Relaxed structures from a DFT study of W on Al's site at the 1/2⟨110⟩ edge dislocation in Al (Fm-3m)

They can include metastable forms and reference structures, such as a clean host or a free molecule. Learned potentials proposed many of the starting structures, and made any amorphous part.

The defect in the dipole's cell (Al743W), relaxed in PBEsol with the first 502 atoms held:
744
Lattice="44.2214 0 0 0.0733 27.8419 2.4589 0 0 9.8355" pbc="T T T"
Al 5.705 1.381 0.748
Al 17.616 1.38 0.744
Al 8.663 1.494 0.717
Al 11.652 1.538 0.703
Al 14.649 1.497 0.713
Al 26.454 0.918 0.82
Al 23.516 1.069 0.798
Al 2.763 1.239 0.775
Al 20.571 1.227 0.774
Al 23.913 7.932 0.781
Al 21.132 8.079 0.795
Al 18.395 8.247 0.841
Al 4.997 8.258 0.827
Al 7.69 8.405 0.917
Al 15.707 8.394 0.939
Al 10.361 8.413 1.019
Al 13.035 8.398 1.031
Al 7.086 3.719 1.524
Al 16.238 3.718 1.517
Al 10.112 3.793 1.476
Al 13.195 3.79 1.47
Al 25.085 3.265 1.61
Al 22.164 3.411 1.589
Al 4.118 3.578 1.564
Al 19.221 3.568 1.561
Al 25.406 10.202 1.598
Al 22.637 10.352 1.61
Al 3.505 10.539 1.625
Al 19.889 10.521 1.634
Al 28.343 17.11 1.567
Al 25.61 17.272 1.602
Al 22.864 17.443 1.628
Al 0.529 17.454 1.637
Al 3.306 17.599 1.646
Al 20.097 17.596 1.641
Al 6.101 17.719 1.649
Al 17.312 17.719 1.646
Al 8.904 17.8 1.65
Al 11.71 17.828 1.65
Al 14.514 17.8 1.649
Al 6.241 10.697 1.658
Al 17.155 10.689 1.668
Al 8.977 10.79 1.696
Al 11.7 10.8 1.716
Al 14.421 10.78 1.704
Al 11.655 6.036 2.095
Al 8.524 6.027 2.199
Al 14.783 6.018 2.173
Al 32.456 19.421 2.204
Al 35.13 19.397 2.23
Al 5.454 5.922 2.335
Al 17.883 5.912 2.322
Al 29.784 19.413 2.287
Al 37.802 19.424 2.337
Al 23.745 5.62 2.411
Al 20.845 5.761 2.386
Al 24.095 12.63 2.425
Al 21.346 12.799 2.448
Al 27.1 19.546 2.389
Al 40.5 19.578 2.42
Al 24.37 19.717 2.442
Al 1.468 26.739 2.443
Al 22.008 26.727 2.445
Al 4.394 26.88 2.424
Al 19.069 26.879 2.423
Al 7.321 27.003 2.404
Al 16.133 27.007 2.401
Al 4.802 12.976 2.467
Al 18.598 12.964 2.473
Al 7.563 13.094 2.491
Al 10.326 13.146 2.512
Al 13.083 13.143 2.515
Al 15.841 13.085 2.497
Al 43.249 19.729 2.456
Al 1.818 19.867 2.466
Al 21.592 19.866 2.459
Al 4.633 19.992 2.464
Al 18.784 19.995 2.46
Al 7.463 20.091 2.46
Al 10.297 20.148 2.455
Al 13.13 20.15 2.454
Al 15.961 20.096 2.456
Al 27.911 26.417 2.5
Al 24.955 26.569 2.469
Al 22.045 1.147 3.245
Al 4.233 1.311 3.221
Al 19.095 1.305 3.219
Al 7.181 1.444 3.191
Al 16.135 1.446 3.186
Al 10.153 1.526 3.166
Al 13.155 1.528 3.164
Al 22.517 8.003 3.244
Al 25.527 14.91 3.235
Al 24.986 0.992 3.268
Al 19.757 8.16 3.271
Al 6.349 8.34 3.325
Al 17.047 8.333 3.343
Al 22.78 15.08 3.26
Al 20.027 15.244 3.281
Al 3.373 15.255 3.282
Al 6.145 15.385 3.292
Al 17.263 15.379 3.293
Al 8.927 15.467 3.3
Al 11.709 15.494 3.305
Al 14.488 15.464 3.302
Al 26.151 21.96 3.344
Al 41.551 21.98 3.324
Al 0.233 22.114 3.297
Al 23.22 22.108 3.301
Al 3.112 22.243 3.283
Al 20.329 22.245 3.282
Al 5.983 22.359 3.272
Al 8.851 22.444 3.263
Al 14.583 22.448 3.261
Al 17.453 22.364 3.269
Al 11.717 22.477 3.258
Al 9.027 8.428 3.433
Al 38.572 21.845 3.403
Al 11.697 8.394 3.499
Al 14.37 8.41 3.452
Al 29.195 21.825 3.464
Al 32.335 21.783 3.596
Al 35.453 21.777 3.557
Al 11.652 3.796 3.923
Al 20.697 3.488 4.035
Al 17.735 3.647 4
Al 5.596 3.651 4.005
Al 8.59 3.769 3.958
Al 14.726 3.768 3.95
Al 29.711 17.058 4.007
Al 26.977 17.185 4.044
Al 23.627 3.337 4.059
Al 24.019 10.274 4.062
Al 21.261 10.434 4.079
Al 4.874 10.62 4.099
Al 18.521 10.609 4.109
Al 15.787 10.747 4.146
Al 7.609 10.757 4.136
Al 24.239 17.359 4.075
Al 43.371 17.377 4.088
Al 1.915 17.529 4.102
Al 21.483 17.522 4.095
Al 4.702 17.663 4.107
Al 18.706 17.662 4.103
Al 7.502 17.765 4.108
Al 10.307 17.821 4.109
Al 13.113 17.821 4.108
Al 15.914 17.766 4.107
Al 39.931 24.183 4.148
Al 24.828 24.307 4.126
Al 42.873 24.327 4.119
Al 1.567 24.467 4.101
Al 21.895 24.46 4.102
Al 4.472 24.598 4.084
Al 18.979 24.6 4.082
Al 7.372 24.71 4.068
Al 16.072 24.715 4.065
Al 10.271 24.779 4.057
Al 13.17 24.782 4.056
Al 10.341 10.801 4.169
Al 13.059 10.794 4.173
Al 30.812 24.04 4.214
Al 33.891 24.019 4.233
Al 27.795 24.149 4.164
Al 36.945 24.056 4.194
Al 10.096 6.039 4.586
Al 13.213 6.032 4.57
Al 6.968 5.985 4.738
Al 16.353 5.978 4.715
Al 31.12 19.407 4.694
Al 33.794 19.418 4.661
Al 36.464 19.389 4.739
Al 19.376 5.836 4.822
Al 3.973 5.853 4.828
Al 28.445 19.463 4.802
Al 39.144 19.496 4.844
Al 11.724 27.094 4.846
Al 25.187 5.554 4.878
Al 22.299 5.689 4.859
Al 25.473 12.552 4.875
Al 22.72 12.714 4.894
Al 3.424 12.899 4.914
Al 19.973 12.884 4.919
Al 6.181 13.042 4.938
Al 17.221 13.032 4.944
Al 25.742 19.634 4.881
Al 41.868 19.656 4.902
Al 0.419 19.799 4.922
Al 22.986 19.793 4.912
Al 3.223 19.931 4.925
Al 20.191 19.933 4.919
Al 6.047 20.046 4.921
Al 17.374 20.05 4.917
Al 8.88 20.126 4.916
Al 14.546 20.129 4.914
Al 11.713 20.156 4.913
Al 26.432 26.49 4.943
Al 23.481 26.648 4.915
Al 44.226 26.667 4.911
Al 2.931 26.811 4.892
Al 20.538 26.804 4.893
Al 5.857 26.946 4.872
Al 17.601 26.947 4.871
Al 8.787 27.05 4.854
Al 14.664 27.054 4.852
Al 8.945 13.128 4.961
Al 14.462 13.121 4.967
Al 11.705 13.151 4.976
Al 29.393 26.355 4.975
Al 8.663 1.494 5.635
Al 11.652 1.538 5.621
Al 14.649 1.497 5.631
Al 26.454 0.919 5.738
Al 23.516 1.069 5.716
Al 2.763 1.239 5.692
Al 20.571 1.227 5.692
Al 5.705 1.381 5.666
Al 17.616 1.38 5.662
Al 23.913 7.932 5.698
Al 21.132 8.079 5.712
Al 4.997 8.258 5.745
Al 26.903 14.833 5.681
Al 24.154 14.994 5.707
Al 1.99 15.178 5.734
Al 21.405 15.164 5.73
Al 4.758 15.325 5.746
Al 18.647 15.317 5.747
Al 1.674 22.179 5.749
Al 21.772 22.178 5.749
Al 4.548 22.304 5.736
Al 18.89 22.308 5.734
Al 7.418 22.407 5.726
Al 16.018 22.412 5.723
Al 10.284 22.468 5.719
Al 13.15 22.47 5.718
Al 18.395 8.247 5.759
Al 7.69 8.405 5.835
Al 7.536 15.433 5.756
Al 15.876 15.428 5.757
Al 10.318 15.488 5.762
Al 13.099 15.486 5.763
Al 27.652 21.885 5.85
Al 40.076 21.911 5.812
Al 24.678 22.036 5.776
Al 43.008 22.048 5.767
Al 10.361 8.413 5.937
Al 13.035 8.397 5.948
Al 15.707 8.394 5.856
Al 37.025 21.797 5.938
Al 30.769 21.792 6.005
Al 33.892 21.778 6.059
Al 7.086 3.719 6.442
Al 16.238 3.718 6.435
Al 10.112 3.792 6.393
Al 13.195 3.789 6.388
Al 25.085 3.265 6.528
Al 22.164 3.411 6.507
Al 4.118 3.578 6.481
Al 19.221 3.568 6.479
Al 25.406 10.202 6.516
Al 22.637 10.352 6.528
Al 3.505 10.539 6.543
Al 28.343 17.11 6.485
Al 25.61 17.272 6.52
Al 22.864 17.443 6.545
Al 20.435 24.532 6.55
Al 5.922 24.658 6.534
Al 17.525 24.662 6.532
Al 8.822 24.752 6.52
Al 11.72 24.79 6.514
Al 14.621 24.756 6.518
Al 19.889 10.521 6.552
Al 6.241 10.697 6.576
Al 17.155 10.689 6.586
Al 8.977 10.79 6.614
Al 11.7 10.8 6.634
Al 14.421 10.78 6.622
Al 0.529 17.454 6.555
Al 3.306 17.599 6.564
Al 20.097 17.596 6.559
Al 6.101 17.719 6.567
Al 17.312 17.719 6.564
Al 8.904 17.8 6.567
Al 11.71 17.828 6.567
Al 14.514 17.8 6.566
Al 29.296 24.082 6.648
Al 38.444 24.113 6.628
Al 26.307 24.227 6.601
Al 41.407 24.255 6.591
Al 0.112 24.398 6.568
Al 23.359 24.385 6.572
Al 3.02 24.534 6.551
Al 32.348 24.023 6.691
Al 35.428 24.026 6.677
Al 11.655 6.036 7.013
Al 8.525 6.027 7.116
Al 14.782 6.018 7.09
Al 32.456 19.421 7.122
Al 35.13 19.397 7.148
Al 17.883 5.912 7.24
Al 29.784 19.413 7.205
Al 23.745 5.62 7.328
Al 20.845 5.761 7.304
Al 5.454 5.922 7.253
Al 24.095 12.63 7.343
Al 37.801 19.424 7.254
Al 27.1 19.546 7.307
Al 40.499 19.578 7.338
Al 4.394 26.88 7.342
Al 19.069 26.879 7.341
Al 7.321 27.003 7.321
Al 16.133 27.007 7.319
Al 10.255 27.081 7.307
Al 13.195 27.084 7.307
Al 21.346 12.799 7.365
Al 4.802 12.976 7.385
Al 18.598 12.964 7.391
Al 7.563 13.094 7.408
Al 10.326 13.146 7.43
Al 13.083 13.143 7.433
Al 15.841 13.085 7.415
Al 24.37 19.717 7.36
Al 43.249 19.729 7.374
Al 1.818 19.867 7.383
Al 21.592 19.866 7.376
Al 4.633 19.992 7.382
Al 18.784 19.995 7.377
Al 7.463 20.091 7.377
Al 10.297 20.148 7.373
Al 13.13 20.15 7.372
Al 15.961 20.096 7.374
Al 27.911 26.417 7.418
Al 24.955 26.569 7.387
Al 1.468 26.739 7.361
Al 22.008 26.727 7.363
Al 4.233 1.311 8.139
Al 19.095 1.305 8.136
Al 7.181 1.444 8.108
Al 16.135 1.446 8.104
Al 10.153 1.526 8.083
Al 13.154 1.528 8.081
Al 24.986 0.992 8.185
Al 22.045 1.147 8.163
Al 22.518 8.003 8.161
Al 19.757 8.159 8.188
Al 6.349 8.34 8.242
Al 25.527 14.91 8.153
Al 22.78 15.08 8.178
Al 20.027 15.244 8.198
Al 3.373 15.255 8.199
Al 6.145 15.385 8.21
Al 17.263 15.379 8.211
Al 8.927 15.467 8.218
Al 11.709 15.494 8.223
Al 14.488 15.464 8.22
Al 41.551 21.98 8.242
Al 0.233 22.114 8.215
Al 23.22 22.108 8.219
Al 3.112 22.243 8.201
Al 20.329 22.245 8.2
Al 5.983 22.359 8.19
Al 8.851 22.444 8.18
Al 14.583 22.448 8.178
Al 17.453 22.364 8.187
Al 11.717 22.477 8.176
Al 17.047 8.334 8.26
Al 38.571 21.845 8.321
Al 26.151 21.96 8.262
Al 9.026 8.428 8.35
Al 11.697 8.394 8.416
Al 14.37 8.41 8.369
Al 29.195 21.825 8.382
Al 32.335 21.783 8.514
Al 35.454 21.777 8.475
Al 11.652 3.796 8.841
Al 17.735 3.647 8.917
Al 5.597 3.651 8.922
Al 8.59 3.769 8.875
Al 14.726 3.768 8.867
Al 29.711 17.058 8.924
Al 23.627 3.337 8.976
Al 20.697 3.488 8.953
Al 24.019 10.274 8.979
Al 21.261 10.434 8.996
Al 4.874 10.62 9.017
Al 18.522 10.609 9.026
Al 26.977 17.185 8.961
Al 24.239 17.359 8.993
Al 43.371 17.377 9.005
Al 1.915 17.529 9.019
Al 21.483 17.522 9.012
Al 4.702 17.663 9.024
Al 18.706 17.662 9.021
Al 7.502 17.765 9.025
Al 10.307 17.821 9.026
Al 13.113 17.821 9.025
Al 15.914 17.766 9.024
Al 24.828 24.307 9.044
Al 42.874 24.327 9.037
Al 1.567 24.467 9.018
Al 21.895 24.46 9.019
Al 4.472 24.598 9.001
Al 18.979 24.6 8.999
Al 7.372 24.71 8.985
Al 16.072 24.715 8.983
Al 10.271 24.779 8.975
Al 13.17 24.782 8.974
Al 15.787 10.747 9.063
Al 7.609 10.757 9.053
Al 10.341 10.801 9.086
Al 13.059 10.794 9.09
Al 30.812 24.04 9.132
Al 27.795 24.149 9.081
Al 36.945 24.057 9.111
Al 39.931 24.182 9.066
Al 33.891 24.019 9.151
Al 10.095 6.039 9.503
Al 13.213 6.032 9.488
Al 16.352 5.978 9.631
Al 31.12 19.407 9.612
Al 33.794 19.418 9.578
Al 19.376 5.836 9.739
Al 3.973 5.853 9.745
Al 6.968 5.985 9.654
Al 36.464 19.389 9.656
Al 28.445 19.463 9.719
Al 25.187 5.554 9.795
Al 22.299 5.689 9.777
Al 25.473 12.552 9.792
Al 22.72 12.714 9.812
Al 3.424 12.899 9.832
Al 19.973 12.884 9.837
Al 39.145 19.496 9.761
Al 25.742 19.634 9.798
Al 41.868 19.656 9.819
Al 0.419 19.799 9.839
Al 22.986 19.793 9.829
Al 3.223 19.932 9.842
Al 20.191 19.933 9.836
Al 6.047 20.046 9.838
Al 17.374 20.05 9.834
Al 8.88 20.126 9.833
Al 14.546 20.129 9.831
Al 11.713 20.156 9.83
Al 23.481 26.648 9.833
Al 44.226 26.667 9.828
Al 2.931 26.811 9.81
Al 20.538 26.804 9.81
Al 5.857 26.946 9.79
Al 17.601 26.948 9.788
Al 8.787 27.05 9.771
Al 11.724 27.094 9.764
Al 14.664 27.054 9.77
Al 6.181 13.042 9.855
Al 17.221 13.032 9.861
Al 8.945 13.128 9.878
Al 14.462 13.122 9.884
Al 11.705 13.151 9.893
Al 29.393 26.355 9.893
Al 26.432 26.49 9.86
Al 26.903 14.833 10.599
Al 24.154 14.994 10.624
Al 21.405 15.164 10.648
Al 7.418 22.407 10.643
Al 16.018 22.412 10.64
Al 10.284 22.468 10.636
Al 13.15 22.47 10.635
Al 1.99 15.178 10.651
Al 4.758 15.325 10.664
Al 18.647 15.317 10.664
Al 7.536 15.433 10.673
Al 15.876 15.428 10.674
Al 10.318 15.488 10.68
Al 13.099 15.486 10.681
Al 40.076 21.911 10.729
Al 24.677 22.036 10.693
Al 43.008 22.048 10.684
Al 1.674 22.179 10.666
Al 21.772 22.178 10.667
Al 4.548 22.304 10.654
Al 18.89 22.308 10.651
Al 27.652 21.885 10.767
Al 30.769 21.792 10.922
Al 37.025 21.797 10.855
Al 33.892 21.778 10.976
Al 17.525 24.662 11.449
Al 8.822 24.751 11.437
Al 11.72 24.79 11.431
Al 14.621 24.756 11.435
Al 38.444 24.113 11.545
Al 26.307 24.227 11.519
Al 41.407 24.255 11.508
Al 0.112 24.398 11.485
Al 23.359 24.385 11.489
Al 3.02 24.534 11.468
Al 20.435 24.532 11.468
Al 5.922 24.658 11.452
Al 32.348 24.023 11.608
Al 35.428 24.026 11.594
Al 29.296 24.082 11.565
Al 10.255 27.081 12.225
Al 13.195 27.084 12.224
Al 29.395 0.799 0.841
Al 38.194 0.837 0.836
Al 41.122 0.959 0.817
Al 44.05 1.097 0.795
Al 29.56 7.708 0.783
Al 32.412 7.679 0.798
Al 35.245 7.671 0.838
Al 38.015 7.726 0.832
Al 26.729 7.804 0.782
Al 40.843 7.848 0.785
Al 43.678 7.963 0.773
Al 2.249 8.104 0.787
Al 32.335 0.735 0.855
Al 35.273 0.751 0.85
Al 31.078 17.031 1.534
Al 33.796 17.016 1.524
Al 33.8 3.036 1.647
Al 27.994 3.14 1.628
Al 30.904 3.06 1.639
Al 36.696 3.117 1.632
Al 39.593 3.181 1.626
Al 42.494 3.305 1.604
Al 1.188 3.436 1.588
Al 30.984 10.015 1.584
Al 33.763 10.013 1.576
Al 36.601 9.966 1.631
Al 28.195 10.08 1.594
Al 39.436 10.133 1.578
Al 42.205 10.238 1.589
Al 0.75 10.377 1.605
Al 36.522 17.03 1.55
Al 39.258 17.137 1.587
Al 41.995 17.298 1.619
Al 29.504 5.394 2.433
Al 26.629 5.493 2.426
Al 38.062 5.466 2.446
Al 40.938 5.537 2.433
Al 43.836 5.653 2.406
Al 2.51 5.785 2.388
Al 32.395 12.334 2.392
Al 35.187 12.291 2.395
Al 29.625 12.377 2.4
Al 37.967 12.352 2.405
Al 26.855 12.481 2.41
Al 40.751 12.513 2.412
Al 43.51 12.656 2.427
Al 2.046 12.818 2.446
Al 32.398 5.36 2.452
Al 35.266 5.406 2.453
Al 30.882 26.31 2.529
Al 33.881 26.282 2.539
Al 36.864 26.334 2.522
Al 39.817 26.454 2.493
Al 42.758 26.595 2.463
Al 1.298 1.166 3.243
Al 30.972 7.68 3.244
Al 33.856 7.662 3.245
W 36.631 7.697 3.245
Al 28.143 7.753 3.241
Al 39.402 7.777 3.238
Al 25.318 7.866 3.239
Al 42.276 7.899 3.233
Al 0.858 8.034 3.237
Al 31.041 14.689 3.191
Al 33.802 14.657 3.183
Al 36.558 14.657 3.202
Al 28.28 14.768 3.211
Al 39.316 14.782 3.222
Al 42.076 14.937 3.248
Al 33.807 0.733 3.311
Al 30.86 0.751 3.303
Al 36.734 0.813 3.3
Al 27.922 0.852 3.289
Al 39.657 0.895 3.282
Al 42.592 1.022 3.259
Al 3.63 8.179 3.261
Al 0.611 15.098 3.267
Al 2.649 3.507 4.035
Al 32.42 9.98 4.036
Al 35.226 9.95 4.038
Al 37.974 10.003 4.035
Al 40.772 10.15 4.039
Al 32.44 17.015 3.984
Al 35.16 17.011 3.99
Al 37.887 17.067 4.025
Al 32.339 3.026 4.102
Al 29.449 3.089 4.093
Al 35.249 3.081 4.099
Al 26.541 3.2 4.078
Al 38.148 3.155 4.09
Al 41.061 3.226 4.073
Al 43.952 3.366 4.055
Al 29.599 10.039 4.051
Al 26.801 10.138 4.054
Al 43.579 10.302 4.059
Al 2.127 10.458 4.073
Al 40.623 17.211 4.064
Al 33.798 12.315 4.849
Al 33.761 5.32 4.911
Al 28.065 5.442 4.891
Al 30.925 5.358 4.904
Al 36.665 5.432 4.858
Al 39.572 5.448 4.899
Al 42.412 5.583 4.88
Al 1.06 5.721 4.857
Al 31.019 12.338 4.856
Al 36.579 12.307 4.859
Al 28.24 12.422 4.863
Al 39.358 12.439 4.864
Al 42.127 12.572 4.879
Al 0.669 12.737 4.894
Al 41.289 26.525 4.935
Al 32.38 26.286 4.995
Al 35.381 26.302 4.991
Al 38.339 26.392 4.966
Al 38.018 7.735 5.647
Al 32.423 14.663 5.639
Al 35.181 14.661 5.646
Al 38.199 0.829 5.745
Al 41.129 0.951 5.731
Al 44.055 1.092 5.713
Al 29.561 7.713 5.704
Al 32.411 7.652 5.694
Al 35.243 7.678 5.654
Al 26.729 7.806 5.698
Al 40.845 7.822 5.682
Al 43.678 7.968 5.694
Al 2.248 8.105 5.704
Al 29.663 14.716 5.656
Al 37.936 14.724 5.669
Al 40.696 14.849 5.691
Al 43.451 15.013 5.715
Al 32.33 0.727 5.768
Al 35.271 0.745 5.76
Al 29.391 0.794 5.758
Al 33.798 17.011 6.44
Al 27.993 3.14 6.545
Al 36.696 3.072 6.541
Al 39.607 3.164 6.543
Al 42.509 3.292 6.529
Al 1.19 3.437 6.503
Al 31.017 9.997 6.496
Al 33.829 9.978 6.498
Al 28.2 10.082 6.51
Al 39.372 10.096 6.496
Al 42.172 10.219 6.496
Al 0.745 10.379 6.521
Al 31.078 17.03 6.45
Al 36.522 17.029 6.465
Al 39.256 17.131 6.502
Al 41.994 17.296 6.536
Al 30.891 3.046 6.563
Al 33.792 3.021 6.564
Al 36.602 10.039 6.577
Al 35.229 5.363 7.306
Al 38.1 5.426 7.298
Al 26.625 5.493 7.342
Al 43.84 5.653 7.328
Al 2.513 5.785 7.303
Al 32.407 12.32 7.307
Al 35.186 12.337 7.323
Al 29.628 12.372 7.315
Al 37.968 12.396 7.33
Al 26.855 12.481 7.328
Al 40.743 12.502 7.327
Al 43.511 12.652 7.342
Al 32.359 5.34 7.373
Al 29.5 5.396 7.358
Al 40.977 5.522 7.352
Al 2.047 12.818 7.363
Al 30.881 26.308 7.446
Al 36.864 26.337 7.435
Al 39.819 26.451 7.407
Al 42.759 26.595 7.379
Al 33.881 26.278 7.455
Al 42.277 7.899 8.15
Al 31.042 14.686 8.104
Al 33.799 14.667 8.097
Al 36.557 14.689 8.121
Al 28.282 14.766 8.126
Al 39.318 14.789 8.138
Al 33.801 0.724 8.231
Al 30.863 0.753 8.227
Al 36.736 0.78 8.215
Al 27.926 0.854 8.209
Al 39.663 0.885 8.203
Al 42.588 1.023 8.183
Al 1.295 1.169 8.163
Al 30.972 7.682 8.164
Al 33.802 7.662 8.165
Al 36.63 7.698 8.161
Al 28.138 7.753 8.159
Al 39.458 7.782 8.152
Al 25.318 7.866 8.156
Al 0.863 8.034 8.155
Al 3.63 8.179 8.178
Al 42.074 14.934 8.161
Al 0.609 15.096 8.182
Al 32.44 17.02 8.901
Al 35.158 17.012 8.908
Al 37.889 17.068 8.944
Al 32.352 3.039 9.025
Al 35.247 3.04 9.005
Al 29.449 3.096 9.014
Al 38.148 3.114 8.993
Al 26.542 3.2 8.996
Al 41.044 3.238 8.996
Al 43.951 3.372 8.975
Al 2.649 3.507 8.953
Al 29.594 10.04 8.965
Al 32.388 9.998 8.954
Al 35.198 9.993 9.017
Al 26.797 10.138 8.973
Al 38.005 10.052 9.017
Al 40.807 10.172 8.954
Al 43.586 10.304 8.97
Al 2.131 10.458 8.991
Al 40.624 17.215 8.98
Al 36.663 5.364 9.741
Al 28.067 5.439 9.808
Al 30.959 5.375 9.832
Al 33.834 5.355 9.831
Al 39.494 5.481 9.814
Al 42.377 5.599 9.805
Al 1.059 5.719 9.775
Al 33.789 12.331 9.766
Al 28.236 12.423 9.781
Al 31.007 12.35 9.767
Al 36.577 12.361 9.788
Al 39.362 12.453 9.781
Al 42.136 12.585 9.791
Al 0.672 12.738 9.812
Al 32.377 26.282 9.913
Al 35.377 26.3 9.909
Al 38.344 26.388 9.882
Al 41.291 26.521 9.852
Al 29.66 14.72 10.575
Al 32.42 14.67 10.559
Al 35.177 14.673 10.572
Al 37.938 14.733 10.593
Al 40.698 14.858 10.612
Al 43.454 15.017 10.633
